Relaxed structures from a DFT study of Ti on In's site at the antiphase boundary on (110) in InP (F-43m)

They can include metastable forms and reference structures, such as a clean host or a free molecule. Learned potentials proposed many of the starting structures, and made any amorphous part.

A guest at one site (In95P96Ti, charge +1), relaxed in r2SCAN:
192
Lattice="0 11.8138 0 -12.5304 0 0 0 0 33.4291" pbc="T T T"
P -8.359 4.762 1.005
P -4.171 4.762 1.005
P 0.001 4.76 1.005
P -8.348 10.655 0.994
P -4.181 10.655 0.994
In -10.443 3.284 1.062
In -6.265 3.291 1.068
In -2.087 3.284 1.062
In -10.438 9.186 1.077
In -6.265 9.173 1.069
In -2.091 9.186 1.077
P 0.001 10.661 1.05
In -8.34 0.323 3.057
In -4.19 0.323 3.057
In 0.001 0.348 3.109
In -8.364 6.236 3.081
In -4.165 6.236 3.081
In 0 6.234 3.081
P -10.432 1.793 3.164
P -6.265 1.808 3.166
P -2.098 1.793 3.163
P -10.453 7.725 3.192
P -6.265 7.696 3.177
P -2.077 7.725 3.192
P -8.34 10.678 5.146
P -4.189 10.678 5.146
In -10.443 3.287 5.237
In -2.087 3.287 5.237
P -8.36 4.755 5.161
P -4.17 4.755 5.161
P 0.001 4.753 5.16
In -6.265 3.296 5.256
In -10.401 9.194 5.297
In -6.265 9.186 5.263
In -2.128 9.194 5.297
P 0.001 10.712 5.307
Ti 0 0.419 7.122
In -8.31 0.142 7.346
In -4.22 0.142 7.346
In -8.351 6.082 7.34
In -4.178 6.082 7.34
In 0 6.09 7.334
P -10.454 1.684 7.375
P -6.265 1.738 7.353
P -2.076 1.684 7.375
P -10.437 7.622 7.359
P -6.265 7.621 7.355
P -2.093 7.622 7.359
In 0.001 10.26 9.183
P -10.472 8.645 9.319
P -6.265 8.593 9.348
P -2.058 8.645 9.319
P -10.46 2.678 9.351
P -6.265 2.694 9.352
P -2.07 2.678 9.351
In -8.353 4.232 9.371
In -4.176 4.232 9.371
In 0.001 4.251 9.375
In -8.351 10.128 9.397
In -4.178 10.128 9.397
In -6.265 1.124 11.45
In -6.265 7.019 11.441
In -10.455 7.063 11.426
In -2.075 7.063 11.426
In -10.45 1.117 11.461
In -2.08 1.117 11.46
P -8.372 5.575 11.536
P -4.157 5.575 11.536
P 0.001 5.578 11.545
P 0.001 11.461 11.465
P -8.354 11.475 11.554
P -4.176 11.475 11.554
P -10.444 2.628 13.528
P -6.265 2.637 13.522
P -2.085 2.628 13.528
P -10.441 8.536 13.522
P -6.265 8.522 13.524
P -2.088 8.536 13.522
In -8.358 4.105 13.624
In -4.171 4.105 13.624
In 0.001 4.105 13.629
In -8.349 10.001 13.634
In -4.181 10.001 13.634
In 0.001 10.006 13.581
In -10.443 1.147 15.628
In -2.087 1.147 15.628
In -6.265 1.156 15.626
In -10.443 7.058 15.626
In -6.265 7.053 15.631
In -2.086 7.058 15.626
P -8.356 5.582 15.697
P -4.173 5.582 15.697
P 0.001 5.582 15.7
P -8.35 11.49 15.698
P -4.179 11.49 15.698
P 0.001 11.483 15.665
P -10.443 2.625 17.713
P -6.265 2.63 17.713
P -2.087 2.625 17.713
P -10.441 8.537 17.71
P -6.265 8.534 17.714
P -2.088 8.537 17.71
In -8.355 4.101 17.793
In -4.174 4.101 17.793
In 0.001 4.101 17.795
In -8.351 10.01 17.794
In -4.178 10.01 17.794
In 0.001 10.011 17.774
In -10.442 1.143 19.792
In -6.265 1.145 19.792
In -2.087 1.143 19.792
In -6.265 7.05 19.793
In -10.442 7.054 19.791
In -2.087 7.054 19.791
P -8.355 5.578 19.886
P -4.174 5.578 19.886
P 0.001 5.579 19.887
P -8.353 11.485 19.888
P -4.177 11.485 19.888
P 0.001 11.482 19.875
P -10.442 2.615 21.867
P -6.265 2.617 21.867
P -2.087 2.615 21.867
P -10.442 8.524 21.867
P -6.265 8.522 21.867
P -2.088 8.524 21.867
In -8.354 4.081 21.982
In -4.175 4.081 21.982
In 0.001 4.081 21.983
In -8.352 9.988 21.983
In -4.177 9.988 21.983
In 0.001 9.989 21.978
In -10.442 1.287 24.047
In -6.265 1.288 24.046
In -2.088 1.287 24.047
In -10.442 7.195 24.046
In -6.265 7.193 24.046
In -2.088 7.195 24.046
P -8.354 5.658 24.069
P -4.175 5.658 24.069
P 0.001 5.658 24.069
P -8.353 11.565 24.069
P -4.177 11.565 24.069
P 0.001 11.564 24.071
In -10.442 3.141 26.078
In -6.265 3.143 26.077
In -2.087 3.141 26.078
P -8.354 4.678 26.06
P -4.175 4.678 26.06
P 0.001 4.679 26.061
In -10.441 9.048 26.079
In -6.265 9.047 26.078
In -2.088 9.048 26.079
P -8.353 10.585 26.059
P -4.177 10.585 26.059
P 0.001 10.584 26.063
In -8.352 0.349 28.141
In -4.177 0.349 28.141
In -8.355 6.257 28.143
In -4.175 6.257 28.143
In 0.001 6.257 28.143
In 0.001 0.346 28.152
P -10.442 1.812 28.261
P -6.265 1.816 28.26
P -2.087 1.812 28.261
P -10.442 7.724 28.264
P -6.265 7.72 28.26
P -2.087 7.724 28.264
P -8.356 4.759 30.242
P -4.173 4.759 30.242
P 0.001 4.759 30.243
P -8.352 10.667 30.24
P -4.177 10.667 30.24
In -10.443 3.283 30.332
In -6.265 3.288 30.331
In -2.086 3.283 30.332
In -10.442 9.195 30.337
In -6.265 9.192 30.332
In -2.088 9.195 30.337
P 0.001 10.67 30.263
In -8.349 0.328 32.329
In -4.181 0.328 32.329
In -8.356 6.236 32.331
In -4.173 6.236 32.331
In 0.001 6.236 32.332
In 0.001 0.328 32.362
P -10.44 1.8 32.417
P -6.265 1.809 32.416
P -2.089 1.8 32.417
P -10.444 7.712 32.421
P -6.265 7.704 32.411
P -2.085 7.713 32.421

A guest at one site (In95P96Ti, charge +1), relaxed in r2SCAN:
192
Lattice="0 11.8138 0 -12.5304 0 0 0 0 33.4291" pbc="T T T"
P -8.35 4.753 1.005
P -4.177 4.763 0.993
P -0.004 4.753 1.005
P -4.177 10.649 1.008
P -12.521 10.685 1.017
P -8.363 10.685 1.017
In -10.442 3.293 1.081
In -6.257 3.282 1.063
In -2.096 3.282 1.063
In -10.442 9.196 1.074
In -6.279 9.187 1.087
In -2.075 9.187 1.087
In -4.177 0.322 3.072
In -8.349 0.352 3.092
In -0.004 0.351 3.093
In -12.51 6.229 3.074
In -8.374 6.229 3.074
In -4.177 6.233 3.068
P -6.259 1.812 3.169
P -2.095 1.812 3.169
P -10.442 7.718 3.18
P -6.278 7.692 3.186
P -2.075 7.692 3.186
P -10.442 1.892 3.293
P -12.411 4.659 5.135
P -8.473 4.659 5.135
P -4.177 4.766 5.15
P -12.528 10.681 5.156
P -8.356 10.681 5.155
P -4.177 10.669 5.15
Ti -10.442 3.285 5.271
In -6.263 3.279 5.271
In -2.091 3.279 5.271
In -10.442 9.216 5.265
In -6.267 9.207 5.259
In -2.086 9.207 5.259
In -12.512 0.211 7.319
In -8.372 0.211 7.319
In -4.177 0.181 7.332
P -10.442 1.831 7.296
In -12.512 6.064 7.332
In -8.372 6.064 7.333
In -4.177 6.086 7.336
P -10.442 7.627 7.334
P -6.275 7.613 7.322
P -2.078 7.613 7.322
P -6.266 1.724 7.361
P -2.087 1.724 7.361
P -10.442 2.714 9.332
P -6.26 2.701 9.35
P -2.093 2.701 9.35
P -10.442 8.6 9.327
P -6.286 8.604 9.309
P -2.068 8.604 9.309
In -8.342 4.238 9.388
In -4.177 4.245 9.375
In -0.011 4.238 9.387
In -4.177 10.129 9.353
In -12.512 10.155 9.362
In -8.372 10.155 9.361
In -10.442 1.122 11.433
In -6.258 1.122 11.438
In -2.096 1.122 11.438
In -10.442 7.038 11.439
In -6.268 7.048 11.43
In -2.085 7.048 11.43
P -8.352 5.576 11.548
P -4.177 5.584 11.54
P -0.001 5.576 11.548
P -8.352 11.475 11.537
P -4.177 11.457 11.532
P -0.002 11.475 11.537
P -10.442 2.626 13.514
P -6.261 2.624 13.52
P -2.092 2.624 13.52
P -10.442 8.533 13.524
P -6.266 8.534 13.522
P -2.087 8.534 13.522
In -8.351 4.096 13.626
In -4.177 4.106 13.622
In -0.002 4.096 13.626
In -8.354 10.005 13.626
In -4.177 10.005 13.627
In 0.001 10.005 13.626
In -10.442 1.149 15.622
In -6.263 1.151 15.626
In -2.09 1.151 15.626
In -10.442 7.053 15.626
In -6.266 7.055 15.625
In -2.087 7.055 15.625
P -8.354 5.578 15.697
P -4.177 5.581 15.697
P 0 5.578 15.697
P -8.353 11.49 15.694
P -4.177 11.488 15.697
P -0.001 11.49 15.694
P -10.442 2.627 17.71
P -6.265 2.628 17.713
P -2.089 2.628 17.713
P -10.442 8.534 17.711
P -6.266 8.534 17.711
P -2.088 8.534 17.711
In -8.354 4.101 17.794
In -4.177 4.102 17.793
In 0 4.101 17.794
In -8.354 10.009 17.79
In -4.177 10.008 17.792
In 0 10.009 17.791
In -10.442 1.144 19.791
In -6.265 1.144 19.792
In -2.089 1.144 19.792
In -10.442 7.052 19.792
In -6.266 7.052 19.791
In -2.088 7.052 19.791
P -8.354 5.578 19.887
P -4.177 5.579 19.886
P 0 5.578 19.887
P -8.354 11.485 19.885
P -4.177 11.484 19.886
P 0 11.485 19.886
P -10.442 2.616 21.869
P -6.265 2.616 21.867
P -2.088 2.616 21.867
P -10.442 8.523 21.868
P -6.266 8.523 21.867
P -2.088 8.523 21.867
In -8.354 4.081 21.983
In -4.177 4.082 21.982
In 0 4.081 21.983
In -8.354 9.989 21.982
In -4.177 9.988 21.982
In 0 9.989 21.982
In -10.442 1.288 24.049
In -6.265 1.288 24.046
In -2.089 1.288 24.046
In -10.442 7.195 24.047
In -6.266 7.195 24.047
In -2.088 7.195 24.047
P -8.354 5.658 24.071
P -4.177 5.66 24.069
P 0.001 5.658 24.071
P -8.354 11.566 24.071
P -4.177 11.565 24.07
P 0 11.566 24.071
In -10.442 3.141 26.085
In -6.264 3.143 26.078
In -2.089 3.143 26.078
P -8.354 4.678 26.063
P -4.177 4.681 26.06
P 0 4.678 26.063
In -10.442 9.05 26.079
In -6.266 9.05 26.079
In -2.087 9.05 26.079
P -8.354 10.588 26.062
P -4.177 10.586 26.061
P 0 10.588 26.062
In -8.353 0.353 28.144
In -4.177 0.351 28.143
In 0 0.353 28.144
In -8.354 6.256 28.145
In -4.177 6.259 28.141
In 0.001 6.256 28.145
P -10.442 1.818 28.273
P -6.264 1.818 28.262
P -2.089 1.818 28.262
P -10.442 7.722 28.263
P -6.267 7.723 28.264
P -2.087 7.723 28.264
P -8.353 4.761 30.249
P -4.177 4.769 30.245
P -0.001 4.761 30.249
P -12.529 10.671 30.245
P -8.355 10.671 30.244
P -4.177 10.666 30.241
In -10.442 3.29 30.347
In -6.261 3.289 30.335
In -2.092 3.289 30.335
In -10.442 9.195 30.333
In -6.267 9.196 30.335
In -2.086 9.196 30.335
In -8.351 0.331 32.334
In -4.177 0.318 32.336
In -0.003 0.331 32.334
In -12.529 6.241 32.335
In -8.355 6.241 32.335
In -4.177 6.25 32.333
P -10.442 1.803 32.437
P -6.261 1.8 32.414
P -2.093 1.8 32.414
P -10.442 7.717 32.421
P -6.271 7.72 32.423
P -2.082 7.72 32.423

A guest at one site (In95P96Ti, charge +1), relaxed in r2SCAN:
192
Lattice="0 11.8138 0 -12.5304 0 0 0 0 33.4291" pbc="T T T"
P -8.366 4.739 1.011
P -4.163 4.739 1.011
P 0 4.758 1.003
P -8.348 10.67 0.992
P -4.181 10.67 0.992
In -10.459 3.266 1.065
In -6.265 3.279 1.067
In -2.07 3.266 1.065
In -10.44 9.21 1.103
In -6.265 9.181 1.076
In -2.09 9.21 1.103
P 0 10.766 1.147
In -8.346 0.315 3.073
In -4.184 0.315 3.073
Ti 0 0.359 3.117
In -8.352 6.232 3.074
In -4.177 6.232 3.074
In 0.001 6.237 3.075
P -10.533 1.729 3.175
P -1.996 1.729 3.174
P -6.265 1.811 3.172
P -10.443 7.71 3.175
P -6.265 7.706 3.174
P -2.087 7.71 3.175
P 0 10.725 5.019
P -8.362 4.75 5.141
P -4.167 4.75 5.141
P 0 4.768 5.148
P -8.345 10.683 5.158
P -4.184 10.683 5.158
In -10.455 3.292 5.27
In -6.265 3.296 5.274
In -2.074 3.292 5.27
In -10.423 9.214 5.252
In -6.265 9.196 5.269
In -2.107 9.214 5.251
In -8.345 0.185 7.347
In -4.185 0.185 7.347
In 0.001 0.179 7.296
P -10.44 1.713 7.343
P -2.09 1.713 7.343
In -8.366 6.089 7.324
In -4.163 6.089 7.324
In 0.001 6.092 7.336
P -10.451 7.643 7.335
P -6.265 7.616 7.342
P -2.078 7.643 7.335
P -6.265 1.73 7.356
P -10.447 2.698 9.332
P -6.265 2.716 9.341
P -2.083 2.698 9.332
P -10.439 8.608 9.332
P -6.265 8.595 9.334
P -2.091 8.609 9.332
In 0.001 10.129 9.346
In -8.362 4.242 9.368
In -4.168 4.242 9.368
In 0 4.24 9.369
In -8.346 10.14 9.372
In -4.183 10.141 9.372
In -10.438 1.127 11.431
In -6.265 1.134 11.436
In -2.092 1.127 11.431
In -10.443 7.034 11.436
In -6.265 7.03 11.436
In -2.086 7.034 11.435
P -8.356 5.568 11.542
P -4.173 5.568 11.542
P 0 5.567 11.542
P -8.349 11.475 11.541
P -4.18 11.475 11.541
P 0.001 11.477 11.511
P -10.442 2.621 13.52
P -6.265 2.626 13.525
P -2.087 2.621 13.52
P -10.441 8.534 13.518
P -6.265 8.529 13.522
P -2.088 8.534 13.518
In -8.355 4.096 13.625
In -4.174 4.096 13.625
In 0 4.095 13.625
In -8.351 10.005 13.625
In -4.179 10.005 13.625
In 0.001 10.007 13.605
In -10.442 1.146 15.623
In -6.265 1.148 15.626
In -2.088 1.146 15.623
In -10.443 7.057 15.622
In -6.265 7.053 15.624
In -2.087 7.057 15.622
P -8.355 5.58 15.696
P -4.174 5.58 15.696
P 0.001 5.58 15.695
P -8.352 11.487 15.697
P -4.177 11.487 15.697
P 0.001 11.485 15.684
P -10.442 2.626 17.711
P -6.265 2.629 17.713
P -2.087 2.626 17.711
P -10.442 8.534 17.711
P -6.265 8.533 17.712
P -2.088 8.534 17.711
In -8.354 4.102 17.791
In -4.175 4.102 17.791
In 0.001 4.102 17.791
In -8.353 10.008 17.792
In -4.177 10.008 17.792
In 0.001 10.009 17.785
In -10.442 1.144 19.79
In -6.265 1.146 19.791
In -2.087 1.144 19.79
In -10.442 7.053 19.79
In -6.265 7.05 19.79
In -2.087 7.053 19.79
P -8.354 5.578 19.886
P -4.175 5.578 19.886
P 0.001 5.578 19.886
P -8.353 11.485 19.886
P -4.177 11.485 19.886
P 0.001 11.484 19.884
P -10.442 2.616 21.868
P -6.265 2.618 21.867
P -2.087 2.616 21.868
P -10.442 8.525 21.869
P -6.265 8.523 21.867
P -2.088 8.525 21.869
In -8.354 4.083 21.981
In -4.175 4.083 21.981
In 0.001 4.083 21.981
In -8.353 9.989 21.98
In -4.177 9.989 21.98
In 0.001 9.991 21.983
In -10.441 1.288 24.046
In -6.265 1.29 24.045
In -2.088 1.288 24.046
In -10.442 7.197 24.047
In -6.265 7.195 24.046
In -2.088 7.197 24.047
P -8.354 5.66 24.072
P -4.175 5.66 24.072
P 0.001 5.66 24.072
P -8.352 11.567 24.07
P -4.177 11.567 24.07
P 0.001 11.566 24.079
In -10.442 3.142 26.078
In -6.265 3.145 26.077
In -2.087 3.142 26.078
P -8.355 4.681 26.063
P -4.175 4.681 26.063
P 0.001 4.681 26.063
In -10.441 9.052 26.08
In -6.265 9.051 26.077
In -2.089 9.052 26.08
P -8.352 10.59 26.062
P -4.177 10.59 26.062
P 0.001 10.588 26.073
In -8.349 0.355 28.142
In -4.181 0.355 28.142
In -8.356 6.261 28.143
In -4.174 6.261 28.143
In 0.001 6.262 28.141
In 0 0.353 28.162
P -10.441 1.817 28.265
P -6.265 1.827 28.266
P -2.089 1.817 28.265
P -10.444 7.729 28.268
P -6.265 7.722 28.261
P -2.086 7.729 28.268
P 0 4.771 30.247
P -8.349 10.665 30.238
P -4.181 10.665 30.238
In -10.443 3.295 30.33
In -6.265 3.304 30.336
In -2.086 3.295 30.33
P -8.359 4.775 30.252
P -4.17 4.775 30.252
In -10.44 9.198 30.34
In -6.265 9.183 30.337
In -2.089 9.198 30.34
P 0.001 10.673 30.28
In -8.345 0.33 32.321
In -4.184 0.33 32.321
In 0 6.245 32.338
In 0 0.348 32.363
P -10.435 1.802 32.41
P -6.265 1.81 32.409
P -2.094 1.802 32.41
In -8.369 6.24 32.351
In -4.161 6.24 32.351
P -10.454 7.737 32.439
P -6.265 7.7 32.425
P -2.075 7.737 32.439

A guest at one site (In95P96Ti, charge +1), relaxed in r2SCAN:
192
Lattice="0 11.8138 0 -12.5304 0 0 0 0 33.4291" pbc="T T T"
P -12.425 4.67 0.997
P -8.458 4.67 0.997
P -4.176 4.761 0.998
P -12.527 10.664 0.999
P -8.356 10.664 0.999
P -4.176 10.655 0.999
Ti -10.441 3.288 1.05
In -6.26 3.263 1.077
In -2.093 3.263 1.077
In -10.441 9.189 1.079
In -6.266 9.183 1.078
In -2.086 9.182 1.078
P -10.442 1.909 3.043
In -4.176 0.323 3.075
In -8.351 0.355 3.052
In -0.001 0.355 3.052
In -12.51 6.218 3.085
In -8.373 6.219 3.086
In -4.176 6.235 3.083
P -6.259 1.813 3.179
P -2.093 1.813 3.179
P -10.442 7.713 3.171
P -6.279 7.694 3.161
P -2.073 7.693 3.161
P -12.517 10.702 5.132
P -8.366 10.702 5.131
P -4.176 10.663 5.141
P -8.347 4.761 5.159
P -4.176 4.773 5.159
P -0.005 4.761 5.159
In -10.441 3.314 5.265
In -6.256 3.3 5.283
In -2.096 3.3 5.283
In -10.442 9.218 5.27
In -6.281 9.212 5.254
In -2.072 9.212 5.254
In -8.348 0.183 7.336
In -4.176 0.174 7.333
In -0.004 0.183 7.336
P -10.441 1.712 7.333
In -8.354 6.1 7.342
In -4.176 6.107 7.339
In 0.001 6.1 7.342
P -10.442 7.638 7.347
P -6.27 7.642 7.344
P -2.083 7.642 7.344
P -6.261 1.72 7.353
P -2.091 1.72 7.353
P -10.441 2.704 9.32
P -6.261 2.705 9.341
P -2.092 2.704 9.341
P -10.441 8.612 9.342
P -6.266 8.611 9.34
P -2.086 8.611 9.34
In -8.351 4.238 9.368
In -4.176 4.247 9.37
In -0.002 4.238 9.368
In -8.353 10.146 9.371
In -4.176 10.145 9.372
In 0.001 10.146 9.371
In -10.441 1.131 11.427
In -6.263 1.13 11.437
In -2.09 1.13 11.437
In -10.442 7.034 11.435
In -6.266 7.034 11.435
In -2.086 7.034 11.435
P -12.529 5.567 11.542
P -8.354 5.567 11.542
P -4.176 5.571 11.546
P -8.353 11.48 11.541
P -4.176 11.476 11.544
P 0 11.48 11.541
P -10.441 2.625 13.521
P -6.264 2.626 13.526
P -2.088 2.626 13.526
P -10.441 8.532 13.523
P -6.266 8.532 13.523
P -2.086 8.532 13.523
In -8.353 4.098 13.625
In -4.176 4.099 13.626
In 0.001 4.098 13.625
In -12.529 10.007 13.623
In -8.354 10.007 13.623
In -4.176 10.004 13.624
In -10.441 1.149 15.623
In -6.264 1.148 15.625
In -2.088 1.148 15.625
In -10.441 7.056 15.624
In -6.266 7.056 15.623
In -2.087 7.056 15.623
P -8.354 5.581 15.699
P -4.176 5.582 15.699
P 0.001 5.58 15.699
P -8.353 11.488 15.698
P -4.176 11.486 15.699
P 0.001 11.488 15.698
P -10.441 2.626 17.716
P -6.264 2.628 17.714
P -2.088 2.628 17.714
P -10.441 8.534 17.714
P -6.266 8.534 17.714
P -2.087 8.534 17.714
In -8.353 4.102 17.791
In -4.176 4.103 17.791
In 0.001 4.102 17.791
In -8.354 10.009 17.791
In -4.176 10.008 17.791
In 0.001 10.009 17.791
In -10.441 1.145 19.794
In -6.264 1.144 19.789
In -2.088 1.144 19.789
In -10.441 7.052 19.791
In -6.266 7.052 19.79
In -2.087 7.052 19.791
P -8.354 5.578 19.889
P -4.176 5.58 19.888
P 0.001 5.578 19.889
P -8.353 11.485 19.889
P -4.176 11.484 19.888
P 0.001 11.485 19.889
P -10.441 2.616 21.877
P -6.264 2.616 21.868
P -2.088 2.616 21.868
P -10.441 8.523 21.871
P -6.266 8.523 21.87
P -2.087 8.523 21.87
In -8.353 4.081 21.981
In -4.176 4.082 21.978
In 0 4.081 21.98
In -8.354 9.99 21.98
In -4.176 9.987 21.979
In 0.001 9.99 21.98
In -6.262 1.288 24.043
In -2.09 1.288 24.043
In -10.441 7.191 24.045
In -6.266 7.192 24.045
In -2.086 7.192 24.045
In -10.441 1.286 24.054
P -12.529 5.655 24.075
P -8.354 5.655 24.075
P -4.176 5.659 24.071
P -8.352 11.567 24.075
P -4.176 11.563 24.072
P 0 11.567 24.075
In -10.441 3.139 26.095
In -6.26 3.142 26.076
In -2.093 3.142 26.076
P -8.352 4.676 26.067
P -4.176 4.687 26.065
P 0 4.676 26.067
In -10.441 9.047 26.075
In -6.267 9.047 26.077
In -2.086 9.047 26.077
P -12.529 10.585 26.064
P -8.354 10.585 26.064
P -4.176 10.581 26.061
In -8.349 0.348 28.143
In -4.176 0.337 28.145
In -0.003 0.349 28.143
In -12.528 6.262 28.14
In -8.354 6.262 28.14
In -4.176 6.271 28.141
P -10.441 1.809 28.287
P -6.261 1.81 28.259
P -2.092 1.81 28.259
P -10.441 7.729 28.266
P -6.271 7.732 28.269
P -2.082 7.732 28.269
P -8.349 4.757 30.242
P -4.176 4.766 30.233
P -0.004 4.757 30.242
In -10.441 3.301 30.345
In -6.257 3.285 30.324
In -2.095 3.286 30.324
In -10.441 9.196 30.339
P -12.521 10.684 30.259
P -8.362 10.684 30.259
P -4.176 10.654 30.251
In -6.277 9.191 30.35
In -2.076 9.191 30.35
In -4.176 0.317 32.337
In -12.514 6.225 32.331
In -8.369 6.225 32.331
In -4.176 6.23 32.329
In -8.343 0.34 32.354
In -0.01 0.339 32.354
P -6.258 1.81 32.409
P -2.094 1.81 32.409
P -10.441 7.712 32.422
P -6.276 7.692 32.429
P -2.077 7.692 32.429
P -10.442 1.878 32.526
